Relaxed structures: Pm-3m TiTc(110) on P-6m2 WC(10-10)

6 cells of TiTc(110) on 10 of WC(10-10), with [1-10] along [1-21-9]; the film is strained by +3.0% and −1.2% in the plane and −1.1% along its normal. The learned potential PET-MAD placed the film on the substrate, for up to three pairs of terminations. DFT then relaxed up to 6 Å on each side of the interface, with the rest of the substrate held and the rest of the film rigid, and the same atoms of each slab alone.

The interface (50 C, 36 Tc, 36 Ti and 50 W atoms), relaxed in r2SCAN+rVV10:
172
Lattice="-8.4986 2.9049 0 -2.8329 -8.7147 0 0 0 38.4" pbc="T T F"
W -8.501 -5.81 7.55
W -5.668 -5.81 7.55
W -2.835 -5.81 7.55
W -8.501 -2.905 7.55
W -5.668 -2.905 7.55
W -2.835 -2.905 7.55
W -8.501 0 7.55
W -5.668 0 7.55
W -2.835 0 7.55
W -0.002 0 7.55
C -4.253 -7.263 8.276
C -9.918 -4.358 8.276
C -7.086 -4.358 8.276
C -4.253 -4.358 8.276
C -1.42 -4.358 8.276
C -7.086 -1.453 8.276
C -4.253 -1.453 8.276
C -1.42 -1.453 8.276
C -7.086 1.452 8.276
C -4.253 1.452 8.276
W -5.667 -7.262 9.98
W -2.834 -7.262 9.98
W -8.5 -4.357 9.98
W -5.667 -4.357 9.98
W -2.834 -4.357 9.98
W -8.5 -1.452 9.98
W -5.667 -1.452 9.98
W -2.834 -1.452 9.98
W -8.5 1.452 9.98
W -5.667 1.452 9.98
C -9.92 -5.81 10.837
C -7.087 -5.81 10.837
C -4.254 -5.81 10.837
C -9.92 -2.905 10.837
C -7.087 -2.905 10.837
C -4.254 -2.905 10.837
C -1.421 -2.905 10.837
C -7.087 0 10.837
C -4.254 0 10.837
C -1.421 0 10.837
W -8.499 -5.81 12.511
W -5.666 -5.81 12.511
W -2.833 -5.81 12.511
W -8.499 -2.905 12.511
W -5.666 -2.905 12.511
W -2.833 -2.905 12.511
W -8.499 0 12.511
W -5.666 0 12.511
W -2.833 0 12.511
W 0 0 12.511
C -4.249 -7.262 13.349
C -9.915 -4.357 13.349
C -7.082 -4.357 13.349
C -4.249 -4.357 13.349
C -1.416 -4.357 13.349
C -7.082 -1.453 13.349
C -4.249 -1.453 13.349
C -1.416 -1.453 13.349
C -7.082 1.452 13.349
C -4.249 1.452 13.349
W -5.665 -7.271 15.029
W -2.834 -7.276 15.026
W -8.496 -4.368 15.016
W -5.664 -4.355 15.012
W -2.835 -4.352 15.015
W -8.502 -1.444 15.026
W -5.666 -1.44 15.035
W -2.834 -1.447 15.037
W -5.663 1.448 15.043
W -8.501 1.452 15.045
C -4.249 -5.821 15.836
C -9.92 -2.916 15.831
C -7.078 -2.891 15.836
C -9.908 -5.816 15.882
C -7.064 -5.818 15.854
C -4.255 -2.89 15.854
C -1.432 -2.905 15.88
C -7.086 0.006 15.902
C -4.244 0.005 15.903
C -1.42 -0.009 15.899
W -5.644 -5.818 17.525
W -2.829 -5.793 17.501
W -8.507 -2.911 17.466
W -5.681 -2.919 17.528
W -11.309 -5.805 17.562
W -8.474 -5.804 17.554
W -2.855 -2.892 17.558
W -8.519 0.006 17.568
W -5.675 0.003 17.585
W -2.825 0.006 17.612
C -4.257 -4.358 18.118
C -7.107 -4.329 18.208
C -9.881 -1.525 18.332
C -4.173 -7.251 18.384
C -6.995 -7.212 18.399
C -9.894 -4.355 18.372
C -4.308 -1.454 18.366
C -1.49 -1.511 18.454
C -7.152 -1.449 18.489
C -7.071 1.483 18.504
Tc -4.232 -4.244 20.034
Tc -5.391 -7.152 20.068
Ti -2.686 -6.512 20.139
Tc -9.607 -5.674 20.072
Tc -8.438 -2.629 20.051
Tc -3.162 -1.375 20.087
Tc -7.421 0.086 20.09
Ti -6.944 -4.974 20.151
Ti -1.564 -3.442 20.178
Ti -5.763 -1.978 20.163
Ti -0.72 -0.606 20.232
Ti -5.028 0.907 20.234
Tc -2.111 -4.956 22.242
Tc -3.098 -7.827 22.294
Tc -7.373 -6.396 22.304
Ti -4.751 -5.685 22.306
Ti -8.998 -4.209 22.321
Tc -6.365 -3.509 22.251
Ti -3.731 -2.785 22.338
Tc -1.129 -2.049 22.318
Tc -5.4 -0.619 22.314
Ti -2.85 0.135 22.349
Ti -7.983 -1.344 22.352
Ti -7.094 1.593 22.408
Tc -4.241 -4.234 24.446
Tc -5.2 -7.124 24.456
Ti -2.606 -6.389 24.453
Tc -9.453 -5.666 24.47
Ti -6.848 -4.946 24.45
Ti -1.637 -3.513 24.457
Tc -8.492 -2.781 24.451
Ti -5.879 -2.069 24.463
Tc -3.296 -1.328 24.462
Ti -0.716 -0.589 24.474
Tc -7.547 0.124 24.478
Ti -4.958 0.852 24.473
Tc -3.065 -7.86 26.606
Tc -7.315 -6.408 26.606
Ti -4.72 -5.682 26.601
Tc -2.121 -4.955 26.606
Ti -8.969 -4.229 26.601
Tc -6.37 -3.503 26.606
Ti -3.776 -2.777 26.601
Tc -1.177 -2.05 26.606
Ti -8.025 -1.324 26.601
Tc -5.426 -0.598 26.606
Ti -2.831 0.128 26.601
Ti -7.081 1.581 26.601
Ti -2.597 -6.406 28.738
Ti -6.846 -4.953 28.738
Ti -1.652 -3.501 28.738
Ti -5.902 -2.048 28.738
Ti -0.708 -0.596 28.738
Ti -4.957 0.856 28.738
Tc -5.193 -7.133 28.758
Tc -9.442 -5.681 28.758
Tc -4.248 -4.229 28.758
Tc -8.498 -2.776 28.758
Tc -3.304 -1.324 28.758
Tc -7.553 0.129 28.758
Ti -4.722 -5.686 30.794
Ti -8.971 -4.233 30.794
Ti -3.778 -2.781 30.794
Ti -8.027 -1.328 30.794
Ti -2.833 0.124 30.794
Ti -7.083 1.577 30.794
Tc -3.069 -7.863 30.862
Tc -7.318 -6.411 30.862
Tc -2.124 -4.958 30.862
Tc -6.374 -3.506 30.862
Tc -1.18 -2.053 30.862
Tc -5.429 -0.601 30.862

The strained slab of Pm-3m TiTc(110) alone (36 Tc and 36 Ti atoms), relaxed in r2SCAN+rVV10:
72
Lattice="-8.4986 2.9049 0 -2.8329 -8.7147 0 0 0 24" pbc="T T F"
Tc -5.194 -7.144 6.635
Tc -9.443 -5.692 6.635
Tc -4.25 -4.239 6.635
Tc -8.499 -2.787 6.635
Tc -3.305 -1.334 6.635
Tc -7.555 0.118 6.635
Ti -2.597 -6.418 6.71
Ti -6.846 -4.966 6.71
Ti -1.653 -3.513 6.71
Ti -5.902 -2.061 6.71
Ti -0.708 -0.608 6.71
Ti -4.958 0.844 6.71
Tc -3.069 -7.87 8.757
Tc -7.318 -6.418 8.757
Ti -4.722 -5.691 8.772
Tc -2.125 -4.965 8.757
Ti -8.971 -4.239 8.772
Tc -6.374 -3.513 8.757
Ti -3.777 -2.787 8.772
Tc -1.181 -2.06 8.757
Ti -8.027 -1.334 8.772
Tc -5.43 -0.608 8.757
Ti -2.833 0.118 8.772
Ti -7.082 1.571 8.772
Tc -5.194 -7.144 10.919
Ti -2.597 -6.418 10.942
Tc -9.443 -5.692 10.919
Ti -6.846 -4.965 10.942
Tc -4.249 -4.239 10.919
Ti -1.653 -3.513 10.942
Tc -8.499 -2.787 10.919
Ti -5.902 -2.06 10.942
Tc -3.305 -1.334 10.919
Ti -0.708 -0.608 10.942
Tc -7.554 0.118 10.919
Ti -4.958 0.845 10.942
Tc -3.068 -7.87 13.074
Tc -7.317 -6.418 13.074
Ti -4.723 -5.692 13.069
Tc -2.124 -4.965 13.074
Ti -8.972 -4.239 13.069
Tc -6.373 -3.513 13.074
Ti -3.778 -2.787 13.069
Tc -1.179 -2.06 13.074
Ti -8.028 -1.334 13.069
Tc -5.429 -0.608 13.074
Ti -2.834 0.118 13.069
Ti -7.083 1.571 13.069
Tc -5.195 -7.143 15.226
Ti -2.599 -6.416 15.207
Tc -9.445 -5.691 15.226
Ti -6.849 -4.963 15.207
Tc -4.251 -4.238 15.226
Ti -1.655 -3.511 15.207
Tc -8.5 -2.786 15.226
Ti -5.904 -2.058 15.207
Tc -3.307 -1.334 15.226
Ti -0.711 -0.606 15.207
Tc -7.556 0.119 15.226
Ti -4.96 0.847 15.207
Tc -3.071 -7.873 17.331
Tc -7.321 -6.421 17.331
Ti -4.725 -5.696 17.262
Tc -2.127 -4.968 17.331
Ti -8.974 -4.243 17.262
Tc -6.376 -3.516 17.331
Ti -3.78 -2.791 17.262
Tc -1.183 -2.063 17.331
Ti -8.03 -1.338 17.262
Tc -5.432 -0.611 17.331
Ti -2.836 0.114 17.262
Ti -7.085 1.567 17.262
